Relaxed structures from a DFT study of Cl substituting for Ni at the (111) twin boundary in MnP-type NiSi

They can include metastable forms and reference structures, such as a clean host or a free molecule. Learned potentials proposed many of the starting structures, and made any amorphous part.

A slab (ClNi119Si120), relaxed in r2SCAN with the first 42 atoms held:
240
Lattice="10.3848 6.2326 0 -7.9396 6.2326 0 0 0 37.08" pbc="T T F"
Si -6.46 6.604 17.323
Si -0.352 6.603 17.323
Si 5.756 6.603 17.323
Ni -4.723 5.061 17.432
Ni 1.385 5.062 17.432
Ni 7.494 5.061 17.432
Si -2.501 4.282 17.643
Si 3.607 4.282 17.643
Si 1.776 10.515 17.643
Ni 2.162 2.571 17.686
Si -0.055 3.265 17.675
Ni 0.33 8.804 17.686
Ni 6.438 8.804 17.686
Si -1.886 9.498 17.675
Si 4.222 9.498 17.675
Si -4.05 7.264 17.844
Si 2.059 7.263 17.844
Si 8.167 7.263 17.844
Ni 0.085 1.333 18.978
Ni -0.811 5.036 18.977
Ni 5.298 5.035 18.977
Ni -1.746 7.565 18.978
Ni 4.362 7.565 18.978
Ni 3.466 11.268 18.977
Si -4.04 7.27 20.108
Si 2.068 7.269 20.108
Si 8.176 7.269 20.108
Ni 2.168 2.575 20.275
Si -0.048 3.268 20.272
Si -2.494 4.283 20.309
Si 3.614 4.283 20.309
Ni 0.337 8.808 20.275
Ni 6.445 8.808 20.275
Si -1.879 9.5 20.272
Si 4.229 9.5 20.272
Si 1.783 10.516 20.309
Ni -4.713 5.064 20.511
Ni 1.395 5.064 20.511
Ni 7.504 5.064 20.511
Si -6.449 6.605 20.629
Si -0.341 6.605 20.629
Si 5.767 6.605 20.629
Cl 4.455 3.349 5.128
Ni -0.907 0.988 6.511
Ni 3.345 7.228 6.506
Ni 4.457 4.795 6.849
Ni -1.623 4.822 6.877
Ni 2.627 11.104 6.876
Si 0.552 5.181 7.223
Si 6.606 5.249 7.248
Si -5.58 5.254 7.224
Si -3.497 8.825 7.328
Si 0.761 1.931 7.547
Si -1.755 2.764 7.511
Si 5.026 8.185 7.513
Si 2.483 9.004 7.484
Ni -3.905 3.665 7.594
Si -1.178 8.15 7.585
Ni 0.328 9.849 7.62
Ni 2.242 3.595 7.677
Ni 1.019 7.33 7.834
Si -3.267 5.913 7.916
Ni -5.029 7.354 7.914
Ni 7.167 7.354 7.881
Si 2.804 5.79 8.05
Si 8.898 5.786 8.043
Ni -7.13 6.216 8.819
Ni -1.044 6.206 8.792
Ni 5.05 6.202 8.769
Ni 5.96 3.712 8.917
Ni 4.151 9.944 8.912
Ni -0.121 3.701 8.966
Si 2.115 4.033 9.828
Si -4.003 4.057 9.764
Si 0.249 10.238 9.797
Ni -2.261 2.535 9.92
Ni 2.019 8.754 9.911
Ni 3.861 2.532 9.962
Si -0.003 1.745 10.128
Si -5.48 6.996 10.147
Si 0.64 6.973 10.099
Si 6.727 6.982 10.105
Si -1.813 7.993 10.111
Si 4.282 7.986 10.094
Ni -3.245 6.233 10.269
Ni 2.88 6.223 10.329
Ni 8.975 6.209 10.306
Si -1.528 4.682 10.486
Si 4.604 4.676 10.477
Si 2.759 10.893 10.477
Ni -5.39 4.987 11.272
Ni 0.715 4.989 11.292
Ni 6.832 4.994 11.287
Ni 1.687 2.5 11.548
Ni -0.129 8.723 11.544
Ni 5.969 8.738 11.51
Si -2.16 2.811 12.206
Si 3.95 2.819 12.223
Si 2.121 9.043 12.204
Ni -0.443 1.289 12.45
Ni -2.276 7.529 12.43
Ni 3.84 7.524 12.439
Si -3.668 5.758 12.578
Si 2.435 5.76 12.608
Si 8.546 5.756 12.603
Si -6.135 6.738 12.673
Si -0.028 6.739 12.675
Si 6.087 6.755 12.663
Ni -1.43 4.981 12.794
Ni 4.686 4.988 12.788
Ni 2.848 11.21 12.79
Si 0.276 3.452 13.036
Si -1.546 9.687 13.023
Si 4.561 9.681 13.016
Ni -3.562 3.76 13.73
Ni 2.549 3.76 13.742
Ni 0.72 9.989 13.739
Ni -4.408 7.502 13.989
Ni 1.699 7.506 13.99
Ni 7.808 7.506 13.992
Si -0.321 1.558 14.737
Si -2.152 7.788 14.725
Si 3.956 7.79 14.729
Ni -6.543 6.263 14.98
Ni -0.435 6.261 14.984
Ni 5.674 6.266 14.977
Si -1.846 4.518 15.084
Si 4.266 4.521 15.086
Si 2.433 10.751 15.086
Si -4.309 5.501 15.168
Si 1.8 5.504 15.173
Si 7.909 5.503 15.172
Ni 0.405 3.721 15.317
Ni -1.426 9.953 15.307
Ni 4.681 9.954 15.303
Si 2.119 2.199 15.48
Si 0.285 8.431 15.48
Si 6.394 8.436 15.479
Ni -1.719 2.548 16.22
Ni -3.546 8.78 16.218
Ni 2.561 8.78 16.218
Ni -2.576 6.267 16.491
Ni 3.537 6.268 16.496
Ni 9.644 6.267 16.497
Ni -2.56 6.27 21.451
Ni 3.548 6.27 21.451
Ni 9.656 6.27 21.45
Ni -1.708 2.551 21.734
Ni -3.539 8.784 21.734
Ni 2.569 8.784 21.734
Si 2.128 2.2 22.477
Si 0.296 8.433 22.477
Si 6.404 8.433 22.477
Ni 0.418 3.721 22.634
Ni -1.414 9.954 22.634
Ni 4.695 9.954 22.634
Si -4.3 5.506 22.773
Si 1.809 5.506 22.773
Si 7.917 5.506 22.773
Si -1.832 4.523 22.87
Si 4.276 4.523 22.87
Si 2.445 10.756 22.87
Ni -6.535 6.267 22.978
Ni -0.427 6.267 22.978
Ni 5.681 6.267 22.978
Si -0.311 1.56 23.217
Si -2.143 7.793 23.217
Si 3.965 7.793 23.217
Ni -4.397 7.506 23.961
Ni 1.711 7.505 23.961
Ni 7.819 7.506 23.961
Ni -3.551 3.762 24.211
Ni 2.557 3.762 24.211
Ni 0.726 9.994 24.21
Si 0.296 3.451 24.923
Si -1.535 9.684 24.923
Si 4.573 9.684 24.923
Ni -1.417 4.989 25.171
Ni 4.691 4.989 25.171
Ni 2.86 11.222 25.171
Si -3.661 5.759 25.341
Si 2.447 5.759 25.341
Si 8.555 5.759 25.341
Si -6.113 6.743 25.293
Si -0.005 6.743 25.293
Si 6.103 6.743 25.293
Ni -0.423 1.291 25.507
Ni -2.254 7.524 25.507
Ni 3.854 7.524 25.507
Si -2.145 2.816 25.722
Si 3.963 2.816 25.722
Si 2.131 9.049 25.722
Ni 1.707 2.499 26.434
Ni -0.124 8.731 26.433
Ni 5.984 8.731 26.434
Ni -5.367 4.978 26.662
Ni 0.741 4.979 26.662
Ni 6.849 4.978 26.662
Si -1.504 4.681 27.48
Si 4.604 4.682 27.48
Si 2.773 10.914 27.48
Ni -3.214 6.213 27.618
Ni 2.894 6.213 27.618
Ni 9.002 6.213 27.618
Si 0.031 1.73 27.831
Si -1.8 7.963 27.831
Si 4.308 7.963 27.831
Si -5.476 6.953 27.867
Si 0.632 6.953 27.867
Si 6.741 6.953 27.867
Ni -2.243 2.5 27.985
Ni 3.865 2.5 27.985
Ni 2.034 8.733 27.985
Si -3.956 4.055 28.172
Si 2.152 4.055 28.172
Si 0.321 10.288 28.172
Ni -0.108 3.716 28.951
Ni 6 3.717 28.952
Ni 4.168 9.949 28.952
Ni -7.187 6.204 29.249
Ni -1.079 6.204 29.249
Ni 5.029 6.204 29.249
Si -3.225 5.889 30.006
Si 2.883 5.889 30.006
Si 8.991 5.888 30.006
Ni -5.086 7.359 30.094
Ni 1.022 7.359 30.094
Ni 7.13 7.359 30.094
Si -1.767 2.76 30.346
Si 4.341 2.761 30.346
Ni -3.909 3.617 30.337
Ni 2.199 3.617 30.337
Si 2.51 8.993 30.346
Ni 0.368 9.85 30.337
Si 0.616 1.975 30.392
Si -1.215 8.207 30.391
Si 4.894 8.208 30.392
Si -5.509 5.212 30.597
Si 0.599 5.212 30.597
Si 6.707 5.212 30.597

A slab (ClNi119Si120), relaxed in r2SCAN with the first 42 atoms held:
240
Lattice="10.3848 6.2326 0 -7.9396 6.2326 0 0 0 37.08" pbc="T T F"
Si -6.46 6.604 17.323
Si -0.352 6.603 17.323
Si 5.756 6.603 17.323
Ni -4.723 5.061 17.432
Ni 1.385 5.062 17.432
Ni 7.494 5.061 17.432
Si -2.501 4.282 17.643
Si 3.607 4.282 17.643
Si 1.776 10.515 17.643
Ni 2.162 2.571 17.686
Si -0.055 3.265 17.675
Ni 0.33 8.804 17.686
Ni 6.438 8.804 17.686
Si -1.886 9.498 17.675
Si 4.222 9.498 17.675
Si -4.05 7.264 17.844
Si 2.059 7.263 17.844
Si 8.167 7.263 17.844
Ni 0.085 1.333 18.978
Ni -0.811 5.036 18.977
Ni 5.298 5.035 18.977
Ni -1.746 7.565 18.978
Ni 4.362 7.565 18.978
Ni 3.466 11.268 18.977
Si -4.04 7.27 20.108
Si 2.068 7.269 20.108
Si 8.176 7.269 20.108
Ni 2.168 2.575 20.275
Si -0.048 3.268 20.272
Si -2.494 4.283 20.309
Si 3.614 4.283 20.309
Ni 0.337 8.808 20.275
Ni 6.445 8.808 20.275
Si -1.879 9.5 20.272
Si 4.229 9.5 20.272
Si 1.783 10.516 20.309
Ni -4.713 5.064 20.511
Ni 1.395 5.064 20.511
Ni 7.504 5.064 20.511
Si -6.449 6.605 20.629
Si -0.341 6.605 20.629
Si 5.767 6.605 20.629
Cl 6.091 5.082 5.233
Ni -0.985 1 6.466
Ni -2.84 7.376 6.54
Ni 3.346 7.255 6.564
Ni -1.698 4.916 6.861
Ni 2.598 11.129 6.856
Si 0.492 5.24 7.202
Si -5.613 5.264 7.202
Si 6.568 5.24 7.266
Si 0.693 1.884 7.52
Si -1.793 2.806 7.459
Si -1.083 8.155 7.531
Si 2.499 9.039 7.505
Si 4.254 2.933 7.577
Ni 2.105 3.598 7.63
Ni -3.927 3.675 7.622
Si 5.015 8.214 7.555
Ni 0.349 9.861 7.649
Ni 1.077 7.334 7.891
Ni -5.073 7.386 7.885
Ni 7.14 7.366 7.875
Si 2.833 5.696 7.985
Si 8.874 5.81 8.019
Si -3.34 5.86 8.038
Ni 5.021 6.204 8.716
Ni -7.147 6.202 8.823
Ni -1.033 6.219 8.807
Ni -0.154 3.693 8.919
Ni 5.978 3.721 8.893
Ni 4.15 9.964 8.942
Si -4.007 4.049 9.8
Si 2.095 4.012 9.795
Si 0.283 10.252 9.824
Ni -2.268 2.533 9.908
Ni 2.032 8.763 9.931
Ni 3.869 2.523 9.953
Si -0.005 1.745 10.111
Si -5.475 6.991 10.119
Si 0.643 6.979 10.118
Si 6.707 6.988 10.101
Si -1.805 7.994 10.108
Si 4.278 7.987 10.099
Ni -3.226 6.225 10.319
Ni 2.877 6.207 10.279
Ni 8.948 6.22 10.286
Si -1.514 4.668 10.478
Si 4.605 4.681 10.452
Si 2.751 10.913 10.502
Ni -5.394 4.999 11.283
Ni 0.719 4.982 11.28
Ni 6.819 4.991 11.273
Ni 1.686 2.497 11.536
Ni -0.129 8.725 11.55
Ni 5.965 8.733 11.522
Si -2.166 2.805 12.202
Si 3.951 2.822 12.221
Si 2.125 9.051 12.219
Ni -0.45 1.285 12.437
Ni -2.275 7.529 12.437
Ni 3.834 7.521 12.433
Si -3.677 5.76 12.607
Si 2.436 5.756 12.587
Si 8.544 5.75 12.592
Si -6.139 6.747 12.676
Si -0.028 6.733 12.67
Si 6.084 6.748 12.665
Ni -1.434 4.978 12.785
Ni 4.68 4.988 12.777
Ni 2.855 11.213 12.809
Si 0.274 3.449 13.024
Si -1.549 9.69 13.026
Si 4.563 9.682 13.023
Ni -3.559 3.756 13.736
Ni 2.545 3.761 13.735
Ni 0.718 9.99 13.744
Ni -4.409 7.508 13.992
Ni 1.697 7.503 13.985
Ni 7.808 7.502 13.99
Si -0.322 1.554 14.729
Si -2.153 7.79 14.729
Si 3.953 7.788 14.728
Ni -6.542 6.263 14.984
Ni -0.436 6.261 14.979
Ni 5.673 6.264 14.976
Si -1.845 4.518 15.083
Si 4.265 4.519 15.079
Si 2.432 10.752 15.094
Si -4.309 5.502 15.171
Si 1.798 5.502 15.169
Si 7.907 5.502 15.17
Ni 0.403 3.719 15.306
Ni -1.426 9.953 15.31
Ni 4.681 9.952 15.306
Si 2.116 2.2 15.48
Si 0.285 8.429 15.48
Si 6.394 8.432 15.479
Ni -1.717 2.546 16.219
Ni -3.549 8.781 16.218
Ni 2.56 8.778 16.219
Ni -2.574 6.266 16.494
Ni 3.535 6.266 16.493
Ni 9.642 6.268 16.494
Ni -2.56 6.27 21.451
Ni 3.548 6.27 21.451
Ni 9.656 6.27 21.451
Ni -1.708 2.552 21.734
Ni -3.539 8.784 21.734
Ni 2.569 8.784 21.734
Si 2.127 2.201 22.477
Si 0.295 8.433 22.477
Si 6.404 8.433 22.477
Ni 0.417 3.722 22.634
Ni -1.414 9.955 22.634
Ni 4.694 9.954 22.634
Si -4.3 5.507 22.773
Si 1.808 5.507 22.773
Si 7.916 5.507 22.773
Si -1.833 4.524 22.87
Si 4.275 4.524 22.87
Si 2.444 10.756 22.87
Ni -6.536 6.267 22.979
Ni -0.427 6.267 22.979
Ni 5.681 6.267 22.979
Si -0.312 1.561 23.217
Si -2.143 7.793 23.217
Si 3.965 7.793 23.217
Ni -4.398 7.506 23.961
Ni 1.71 7.506 23.961
Ni 7.818 7.506 23.961
Ni -3.552 3.763 24.211
Ni 2.557 3.763 24.211
Ni 0.725 9.995 24.211
Si 0.296 3.452 24.923
Si -1.536 9.685 24.923
Si 4.572 9.685 24.923
Ni -1.418 4.99 25.171
Ni 4.69 4.99 25.172
Ni 2.859 11.223 25.172
Si -3.662 5.76 25.341
Si 2.446 5.76 25.342
Si 8.554 5.76 25.341
Si -6.114 6.744 25.293
Si -0.006 6.744 25.293
Si 6.102 6.744 25.293
Ni -0.424 1.292 25.507
Ni -2.255 7.525 25.507
Ni 3.853 7.525 25.507
Si -2.146 2.817 25.723
Si 3.962 2.818 25.723
Si 2.13 9.05 25.723
Ni 1.706 2.5 26.434
Ni -0.125 8.732 26.434
Ni 5.983 8.732 26.434
Ni -5.369 4.98 26.662
Ni 0.739 4.98 26.663
Ni 6.847 4.98 26.663
Si -1.506 4.683 27.48
Si 4.603 4.683 27.48
Si 2.771 10.915 27.48
Ni -3.216 6.215 27.619
Ni 2.892 6.215 27.619
Ni 9.001 6.215 27.619
Si 0.03 1.731 27.831
Si -1.801 7.964 27.831
Si 4.307 7.964 27.831
Si -5.477 6.954 27.867
Si 0.631 6.954 27.867
Si 6.739 6.954 27.867
Ni -2.245 2.502 27.986
Ni 3.863 2.502 27.985
Ni 2.032 8.734 27.985
Si -3.957 4.057 28.172
Si 2.151 4.057 28.172
Si 0.32 10.289 28.172
Ni -0.11 3.718 28.951
Ni 5.998 3.718 28.952
Ni 4.167 9.95 28.952
Ni -7.189 6.205 29.25
Ni -1.081 6.205 29.25
Ni 5.027 6.205 29.25
Si -3.226 5.889 30.006
Si 2.882 5.889 30.006
Si 8.99 5.89 30.006
Ni -5.087 7.36 30.094
Ni 1.021 7.36 30.094
Ni 7.129 7.36 30.094
Si -1.768 2.762 30.347
Si 4.34 2.762 30.346
Ni -3.91 3.618 30.337
Ni 2.198 3.618 30.337
Si 2.509 8.994 30.346
Ni 0.367 9.851 30.337
Si 0.615 1.976 30.392
Si -1.216 8.209 30.392
Si 4.892 8.209 30.392
Si -5.51 5.213 30.597
Si 0.598 5.213 30.597
Si 6.706 5.213 30.598

A slab (ClNi119Si120), relaxed in r2SCAN with the first 42 atoms held:
240
Lattice="10.3848 6.2326 0 -7.9396 6.2326 0 0 0 37.08" pbc="T T F"
Si -6.46 6.604 17.323
Si -0.352 6.603 17.323
Si 5.756 6.603 17.323
Ni -4.723 5.061 17.432
Ni 1.385 5.062 17.432
Ni 7.494 5.061 17.432
Si -2.501 4.282 17.643
Si 3.607 4.282 17.643
Si 1.776 10.515 17.643
Ni 2.162 2.571 17.686
Si -0.055 3.265 17.675
Ni 0.33 8.804 17.686
Ni 6.438 8.804 17.686
Si -1.886 9.498 17.675
Si 4.222 9.498 17.675
Si -4.05 7.264 17.844
Si 2.059 7.263 17.844
Si 8.167 7.263 17.844
Ni 0.085 1.333 18.978
Ni -0.811 5.036 18.977
Ni 5.298 5.035 18.977
Ni -1.746 7.565 18.978
Ni 4.362 7.565 18.978
Ni 3.466 11.268 18.977
Si -4.04 7.27 20.108
Si 2.068 7.269 20.108
Si 8.176 7.269 20.108
Ni 2.168 2.575 20.275
Si -0.048 3.268 20.272
Si -2.494 4.283 20.309
Si 3.614 4.283 20.309
Ni 0.337 8.808 20.275
Ni 6.445 8.808 20.275
Si -1.879 9.5 20.272
Si 4.229 9.5 20.272
Si 1.783 10.516 20.309
Ni -4.713 5.064 20.511
Ni 1.395 5.064 20.511
Ni 7.504 5.064 20.511
Si -6.449 6.605 20.629
Si -0.341 6.605 20.629
Si 5.767 6.605 20.629
Cl -1.526 7.833 5.312
Ni -0.989 0.971 6.487
Ni 3.398 7.209 6.531
Ni 4.426 4.778 6.88
Ni -1.674 4.863 6.86
Ni 2.597 11.139 6.88
Si -5.602 5.237 7.217
Si 0.495 5.242 7.217
Si 6.606 5.258 7.166
Si -1.071 8.104 7.378
Si 0.689 1.89 7.534
Si -1.792 2.787 7.463
Si 5.02 8.224 7.549
Si 2.514 9.02 7.455
Si 4.244 2.716 7.594
Ni 2.127 3.608 7.615
Ni -3.915 3.694 7.606
Ni 0.361 9.864 7.618
Ni -5.101 7.342 7.922
Ni 1.07 7.346 7.877
Ni 7.141 7.366 7.859
Si 2.774 5.765 8.026
Si -3.297 5.954 7.966
Si 8.864 5.803 8.068
Ni -1.069 6.261 8.748
Ni 5.962 3.618 8.768
Ni -7.154 6.203 8.841
Ni 5.054 6.218 8.76
Ni -0.139 3.695 8.916
Ni 4.153 9.956 8.943
Si 2.109 4.003 9.801
Si -4 4.071 9.778
Si 0.232 10.237 9.79
Ni -2.264 2.546 9.896
Ni 2.018 8.76 9.913
Ni 3.863 2.504 9.982
Si -0.01 1.75 10.127
Si 0.626 6.972 10.104
Si 6.731 6.983 10.094
Si -1.817 7.992 10.119
Si 4.275 7.98 10.106
Si -5.487 6.979 10.155
Ni -3.232 6.225 10.32
Ni 2.878 6.201 10.298
Ni 8.969 6.21 10.325
Si 4.631 4.655 10.431
Si -1.509 4.687 10.46
Si 2.749 10.889 10.496
Ni -5.393 4.986 11.287
Ni 0.727 4.981 11.284
Ni 6.837 4.997 11.295
Ni 1.685 2.497 11.546
Ni -0.132 8.727 11.537
Ni 5.968 8.738 11.508
Si -2.161 2.813 12.191
Si 3.954 2.824 12.235
Si 2.12 9.041 12.206
Ni -0.444 1.291 12.449
Ni -2.274 7.529 12.443
Ni 3.837 7.519 12.435
Si -3.675 5.76 12.603
Si 2.44 5.756 12.597
Si 8.547 5.759 12.616
Si -6.138 6.742 12.685
Si -0.024 6.737 12.661
Si 6.082 6.76 12.662
Ni -1.432 4.984 12.774
Ni 4.687 4.989 12.772
Ni 2.85 11.209 12.801
Si 0.273 3.453 13.032
Si -1.546 9.689 13.024
Si 4.56 9.675 13.019
Ni -3.558 3.757 13.729
Ni 2.545 3.762 13.74
Ni 0.72 9.99 13.742
Ni -4.408 7.505 13.998
Ni 1.697 7.504 13.984
Ni 7.807 7.511 13.988
Si -0.324 1.557 14.737
Si -2.153 7.794 14.733
Si 3.954 7.787 14.728
Ni -6.544 6.263 14.985
Ni -0.439 6.265 14.973
Ni 5.673 6.266 14.977
Si -1.844 4.518 15.077
Si 4.267 4.521 15.078
Si 2.431 10.751 15.091
Si -4.309 5.498 15.171
Si 1.798 5.506 15.171
Si 7.908 5.506 15.172
Ni 0.405 3.722 15.313
Ni -1.426 9.956 15.31
Ni 4.679 9.952 15.303
Si 2.116 2.201 15.482
Si 0.286 8.432 15.479
Si 6.393 8.435 15.478
Ni -1.718 2.55 16.22
Ni -3.549 8.782 16.22
Ni 2.56 8.778 16.219
Ni -2.574 6.266 16.493
Ni 3.536 6.266 16.496
Ni 9.645 6.267 16.5
Ni -2.56 6.27 21.451
Ni 3.548 6.27 21.45
Ni 9.656 6.27 21.45
Ni -1.707 2.551 21.734
Ni -3.538 8.784 21.734
Ni 2.569 8.784 21.734
Si 2.128 2.2 22.477
Si 0.296 8.433 22.477
Si 6.404 8.433 22.477
Ni 0.418 3.722 22.634
Ni -1.413 9.954 22.634
Ni 4.695 9.954 22.634
Si -4.299 5.506 22.773
Si 1.809 5.506 22.773
Si 7.917 5.506 22.772
Si -1.832 4.523 22.87
Si 4.276 4.523 22.87
Si 2.445 10.756 22.87
Ni -6.535 6.267 22.978
Ni -0.427 6.267 22.979
Ni 5.681 6.267 22.978
Si -0.311 1.56 23.217
Si -2.142 7.793 23.217
Si 3.966 7.793 23.217
Ni -4.397 7.505 23.961
Ni 1.711 7.506 23.961
Ni 7.819 7.506 23.961
Ni -3.55 3.762 24.211
Ni 2.558 3.762 24.211
Ni 0.727 9.994 24.21
Si 0.297 3.451 24.923
Si -1.534 9.684 24.923
Si 4.574 9.684 24.923
Ni -1.416 4.989 25.171
Ni 4.692 4.989 25.171
Ni 2.86 11.222 25.171
Si -3.66 5.759 25.341
Si 2.448 5.759 25.341
Si 8.556 5.759 25.341
Si -6.113 6.743 25.293
Si -0.005 6.743 25.293
Si 6.104 6.743 25.293
Ni -0.422 1.291 25.507
Ni -2.254 7.524 25.507
Ni 3.855 7.523 25.507
Si -2.145 2.816 25.722
Si 3.963 2.816 25.722
Si 2.132 9.049 25.722
Ni 1.708 2.498 26.433
Ni -0.123 8.731 26.433
Ni 5.985 8.731 26.433
Ni -5.367 4.978 26.662
Ni 0.741 4.978 26.662
Ni 6.849 4.978 26.662
Si -1.504 4.681 27.48
Si 4.605 4.682 27.48
Si 2.773 10.914 27.48
Ni -3.214 6.213 27.619
Ni 2.895 6.213 27.618
Ni 9.003 6.213 27.618
Si 0.032 1.73 27.831
Si -1.799 7.963 27.831
Si 4.309 7.963 27.831
Si -5.475 6.953 27.867
Si 0.633 6.953 27.867
Si 6.741 6.953 27.867
Ni -2.242 2.5 27.985
Ni 3.866 2.5 27.985
Ni 2.034 8.733 27.985
Si -3.955 4.055 28.172
Si 2.153 4.055 28.172
Si 0.322 10.288 28.172
Ni -0.107 3.716 28.951
Ni 6.001 3.716 28.951
Ni 4.17 9.949 28.951
Ni -7.186 6.204 29.249
Ni -1.078 6.204 29.249
Ni 5.03 6.204 29.25
Si -3.223 5.888 30.006
Si 2.884 5.887 30.005
Si 8.992 5.888 30.005
Ni -5.085 7.359 30.093
Ni 1.023 7.359 30.093
Ni 7.131 7.359 30.093
Si -1.765 2.76 30.346
Si 4.343 2.76 30.346
Ni -3.907 3.617 30.337
Ni 2.201 3.617 30.337
Si 2.511 8.993 30.346
Ni 0.369 9.849 30.337
Si 0.618 1.975 30.392
Si -1.214 8.207 30.392
Si 4.895 8.208 30.392
Si -5.507 5.211 30.597
Si 0.601 5.211 30.597
Si 6.709 5.211 30.597
